Relaxed surfaces of NaRh6As4 (P-6m2)

Miller indices refer to the conventional cell with roughly a = 7.3 Å, c = 3.7 Å. A slab's termination, or an adsorbate's site, needn't be the most stable one. Unless it was free, the lattice is the bulk crystal's, which may come from another functional.

A (10-11) slab (16 As, 4 Na and 24 Rh atoms), relaxed in r2SCAN with the first 16 atoms held:
44
Lattice="7.2435 0 0 3.6217 7.283 0 0 0 27.388" pbc="T T F"
As 5.228 5.702 11.83
As 9.259 5.702 11.83
As 3.622 1.959 11.89
Rh 1.418 0.863 12.537
Rh 5.826 0.863 12.537
Rh 2.175 3.618 13.059
Rh 5.069 3.618 13.059
As 7.243 2.695 13.604
Rh 3.622 6.031 13.784
Na 7.243 5.64 14.015
Rh 3.622 1.459 14.333
As 1.606 0.299 15.017
As 5.638 0.299 15.017
As 3.622 3.839 15.077
Rh 1.418 2.743 15.724
Rh 5.826 2.743 15.724
Na 7.243 1.751 7.565
Rh 3.622 2.369 7.678
Rh 7.243 4.981 8.161
As 3.622 0.05 8.649
As 2.066 3.919 8.601
As 5.178 3.919 8.601
Rh 5.062 6.27 9.463
Rh 9.425 6.27 9.463
Rh 2.153 1.751 9.87
Rh 5.091 1.751 9.87
As 7.243 0.778 10.393
Rh 3.622 4.122 10.625
Na 7.243 3.74 10.805
Rh 7.243 6.879 11.143
Rh 5.042 5.527 16.262
Rh 9.445 5.527 16.262
As 7.243 4.547 16.735
Rh 7.243 0.672 17.01
Na 3.622 0.258 17.152
Rh 3.622 3.302 17.494
As 1.592 2.17 18.25
As 5.651 2.17 18.25
As 3.622 5.703 18.403
Rh 5.842 4.517 18.728
Rh 8.645 4.517 18.728
Rh 5.276 7.268 19.207
Rh 9.211 7.268 19.207
As 7.243 6.1 19.895

A (10-11) slab (16 As, 4 Na and 24 Rh atoms), relaxed in r2SCAN with the first 18 atoms held:
44
Lattice="7.2435 0 0 3.6217 7.283 0 0 0 27.2505" pbc="T T F"
As 3.622 1.959 11.342
As 5.228 5.702 11.281
As 9.259 5.702 11.281
Rh 1.418 0.863 11.988
Rh 5.826 0.863 11.988
Rh 2.175 3.618 12.511
Rh 5.069 3.618 12.511
As 7.243 2.695 13.055
Rh 3.622 6.031 13.236
Na 7.243 5.64 13.466
Rh 3.622 1.459 13.784
As 1.606 0.299 14.469
As 5.638 0.299 14.469
As 3.622 3.839 14.529
Rh 1.418 2.743 15.175
Rh 5.826 2.743 15.175
Rh 5.069 5.498 15.698
Rh 9.418 5.498 15.698
Rh 7.243 4.955 7.615
As 2.009 3.887 8.152
As 5.235 3.887 8.152
As 7.243 7.27 8.183
Rh 5.083 6.239 8.944
Rh 9.404 6.239 8.944
Rh 2.196 1.743 9.271
Rh 5.048 1.743 9.271
As 7.243 0.809 9.74
Rh 3.622 4.083 10.065
Na 7.243 3.705 10.308
Rh 7.243 6.891 10.63
As 7.243 4.544 16.247
Rh 7.243 0.589 16.374
Na 3.622 0.207 16.646
Rh 3.622 3.348 16.972
As 1.647 2.147 17.651
As 5.596 2.147 17.651
As 3.622 5.709 17.832
Rh 5.839 4.619 18.276
Rh 8.648 4.619 18.276
Rh 1.535 0.045 18.776
Rh 5.709 0.045 18.776
Rh 7.243 2.391 19.238
As 7.243 6.303 19.386
Na 3.622 2.216 19.959

A (20-21) slab (20 As, 5 Na and 30 Rh atoms), relaxed in r2SCAN with the first 16 atoms held:
55
Lattice="7.2435 0 0 3.6217 9.7014 0 0 0 25.7674" pbc="T T F"
As 5.228 7.809 10.909
As 9.259 7.809 10.909
As 7.243 2.729 11.18
As 3.622 4.293 12.195
Rh 3.622 1.801 12.274
Rh 3.622 8.761 12.647
Rh 5.069 6.245 12.754
Rh 9.418 6.245 12.754
Na 7.243 8.468 12.993
Rh 1.418 3.47 13.166
Rh 5.826 3.47 13.166
As 1.606 0.93 13.301
As 5.638 0.93 13.301
As 7.243 5.551 13.572
As 3.622 7.116 14.588
Rh 3.622 4.624 14.666
As 7.243 8.349 7.508
Rh 7.243 5.962 7.695
Na 7.243 2.85 7.814
Rh 3.622 3.205 8.017
Rh 2.213 0.586 8.071
Rh 5.03 0.586 8.071
As 2.081 5.055 8.42
As 5.163 5.055 8.42
Rh 5.067 7.554 8.531
Rh 9.42 7.554 8.531
As 3.622 9.582 8.712
As 3.622 1.516 9.798
Rh 7.243 8.728 9.961
Rh 2.144 3.443 10.337
Rh 5.1 3.443 10.337
Rh 3.622 5.902 10.292
Na 7.243 5.638 10.57
Rh 1.409 0.658 10.798
Rh 5.835 0.658 10.798
Rh 7.243 1.856 15.038
Rh 5.047 9.076 15.128
Rh 9.44 9.076 15.128
Na 3.622 1.589 15.403
Rh 5.817 6.311 15.523
Rh 8.67 6.311 15.523
As 1.615 3.741 15.743
As 5.628 3.741 15.743
As 7.243 8.335 15.918
Rh 3.622 7.404 17.048
As 7.243 0.268 17.071
Rh 7.243 4.727 17.327
Rh 1.509 2.148 17.493
Rh 5.734 2.148 17.493
Rh 5.841 9.041 17.775
Rh 8.646 9.041 17.775
As 5.693 6.613 18.027
As 8.794 6.613 18.027
Na 3.622 4.367 18.265
As 3.622 1.289 18.358

A (10-10) slab (8 As, 2 Na and 12 Rh atoms), relaxed in r2SCAN with the first 8 atoms held:
22
Lattice="3.7002 0 0 0 7.2435 0 0 0 26.9122" pbc="T T F"
Rh 1.85 3.622 11.172
As 1.85 1.606 12.519
As 1.85 5.638 12.519
Rh 0 0 13.229
Na 0 3.622 13.683
Rh 1.85 1.447 14.939
Rh 1.85 5.796 14.939
As 0 0 15.774
Na 0 0 7.392
Rh 1.85 2.158 8.78
Rh 1.85 5.086 8.78
As 0 3.622 9.317
As 1.85 0 9.788
Rh 0 1.431 10.819
Rh 0 5.813 10.819
As 1.85 3.622 16.019
Rh 0 2.197 16.99
Rh 0 5.046 16.99
Rh 1.85 0 17.5
As 1.85 2.017 18.818
As 1.85 5.227 18.818
Rh 0 3.622 19.285

A (30-31) slab (24 As, 6 Na and 36 Rh atoms), relaxed in r2SCAN with the first 28 atoms held:
66
Lattice="7.2435 0 0 3.6217 12.7505 0 0 0 25.6396" pbc="T T F"
As 5.228 8.626 10.948
As 9.259 8.626 10.948
As 3.622 2.193 11.051
Na 7.243 6.443 11.051
Rh 2.175 4.214 11.234
Rh 5.069 4.214 11.234
Rh 7.243 12.51 11.595
Rh 1.418 1.567 12.159
Rh 5.826 1.567 12.159
As 7.243 3.687 12.167
Rh 3.622 9.888 12.476
As 5.228 11.848 12.768
As 9.259 11.848 12.768
As 3.622 5.414 12.871
Na 7.243 9.664 12.871
Rh 2.175 7.436 13.054
Rh 5.069 7.436 13.054
Rh 3.622 2.981 13.416
Rh 1.418 4.788 13.979
Rh 5.826 4.788 13.979
As 7.243 6.908 13.988
Rh 7.243 0.358 14.297
As 1.606 2.319 14.589
As 5.638 2.319 14.589
Na 3.622 0.135 14.692
As 3.622 8.636 14.692
Rh 5.069 10.657 14.875
Rh 9.418 10.657 14.875
Na 3.622 12.705 7.3
As 7.243 8.496 7.503
Rh 5.812 10.47 7.758
Rh 8.675 10.47 7.758
Rh 7.243 6.194 8.158
As 3.622 9.916 8.514
Rh 5.07 7.893 8.669
Rh 9.417 7.893 8.669
Na 7.243 3.23 8.955
Rh 3.622 3.545 8.986
As 2.082 5.439 9.04
As 5.161 5.439 9.04
As 7.243 11.867 9.057
Rh 2.178 0.984 9.464
Rh 5.066 0.984 9.464
Rh 7.243 9.356 9.852
As 7.243 0.474 10.318
Rh 5.038 11.094 10.384
Rh 9.449 11.094 10.384
Rh 3.622 6.634 10.718
Rh 3.622 6.141 15.301
Rh 5.804 8.011 15.73
Rh 8.683 8.011 15.73
As 7.243 10.071 15.794
Rh 7.243 3.523 16.044
As 1.564 5.504 16.424
As 5.68 5.504 16.424
Rh 1.519 1.085 16.633
Rh 5.725 1.085 16.633
As 3.622 11.912 16.591
Rh 3.622 9.393 17.044
Na 3.622 3.363 17.059
Rh 5.835 11.128 17.478
Rh 8.652 11.128 17.478
As 3.622 0.384 17.663
Rh 7.243 6.903 17.726
As 5.657 8.775 18.142
As 8.83 8.775 18.142

A (11-21) slab (16 As, 4 Na and 24 Rh atoms), relaxed in r2SCAN with the first 19 atoms held:
44
Lattice="8.1339 0 0 -1.542 7.9864 0 0 0 24.4197" pbc="T T F"
As 6.592 1.417 10.258
Na 3.367 4.079 10.258
Rh -1.121 7.783 10.258
As 2.525 1.231 10.405
Rh 0.588 2.685 10.518
Rh 0.141 5.455 11.271
Rh 6.145 3.5 11.552
As 2.413 6.58 11.552
Rh 4.629 1.038 11.833
Rh 7.433 1.124 12.587
As -0.447 7.484 12.7
Rh 2.104 1.836 12.846
As 0.141 3.456 12.846
Na 5.05 6.118 12.846
As 4.208 3.27 12.993
Rh 2.272 4.725 13.106
Rh 1.825 7.494 13.86
As 5.638 0.633 14.141
Rh -0.306 5.539 14.141
Na 1.714 2.018 7.39
As 4.503 3.491 7.565
Rh 2.686 4.993 7.639
As 3.4 7.287 7.725
Rh 5.409 5.777 7.863
As -0.743 7.145 7.856
Rh 7.033 0.596 8.033
Rh 6.633 3.407 8.749
Rh 4.46 1.461 8.904
As 0.711 4.482 8.87
Rh 1.366 6.978 9.198
Rh 4.19 7.068 10.048
As 6.064 5.463 10.134
Rh 6.349 3.098 14.352
Rh 0.957 3.12 15.227
Rh 3.798 3.865 15.317
As 2.78 1.556 15.38
As 1.883 5.453 15.491
As 5.825 5.289 15.619
Rh 3.958 6.743 15.634
Na 0.106 0.145 15.907
Rh 5.081 1.471 16.242
Rh 1.457 7.525 16.579
As 7.094 2.823 16.687
Rh -0.244 5.114 16.779
